Relaxed crystal structures

SrIr4Zn8 (I4/mmm), relaxed in r2SCAN:
{"group": "I4/mmm", "cell": {"a": 8.624, "c": 5.571}, "sites": [["Sr", "2a", 0, 0, 0], ["Ir", "8f", 0.25, 0.25, 0.25], ["Zn", "8i", 0.3328, 0, 0], ["Zn", "8j", 0.2646, 0.5, 0]]}

SrZn12 (Fm-3c), relaxed in r2SCAN:
{"group": "Fm-3c", "cell": {"a": 11.924}, "sites": [["Sr", "8a", 0.25, 0.25, 0.25], ["Zn", "96i", 0, 0.1767, 0.1157]]}

SrZn12 (I4/mmm), relaxed in r2SCAN:
{"group": "I4/mmm", "cell": {"a": 8.973, "c": 5.125}, "sites": [["Sr", "2a", 0, 0, 0], ["Zn", "8f", 0.25, 0.25, 0.25], ["Zn", "8i", 0.3571, 0, 0], ["Zn", "8j", 0.2696, 0.5, 0]]}

SrZn12 (Ima2), relaxed in r2SCAN:
{"group": "Ima2", "cell": {"a": 12.081, "b": 8.491, "c": 8.459}, "sites": [["Sr", "4a", 0, 0, 0], ["Zn", "4b", 0.25, 0.0043, 0.4906], ["Zn", "4b", 0.25, 0.1984, 0.9423], ["Zn", "4b", 0.25, 0.5625, 0.3003], ["Zn", "4b", 0.25, 0.6899, 0.5686], ["Zn", "8c", 0.0694, 0.1218, 0.3806], ["Zn", "8c", 0.0707, 0.6207, 0.1208], ["Zn", "8c", 0.1335, 0.1814, 0.6797], ["Zn", "8c", 0.1328, 0.6753, 0.8225]]}

SrZn12 (P6/mmm), relaxed in r2SCAN:
{"group": "P6/mmm", "cell": {"a": 8.935, "c": 8.94}, "sites": [["Sr", "1b", 0, 0, 0.5], ["Sr", "2c", "1/3", "2/3", 0], ["Zn", "2e", 0, 0, 0.1447], ["Zn", "4h", "1/3", "2/3", 0.3582], ["Zn", "6j", 0.2876, 0, 0], ["Zn", "6k", 0.3567, 0, 0.5], ["Zn", "6i", 0.5, 0, 0.2292], ["Zn", "12o", 0.167, 0.334, 0.2593]]}
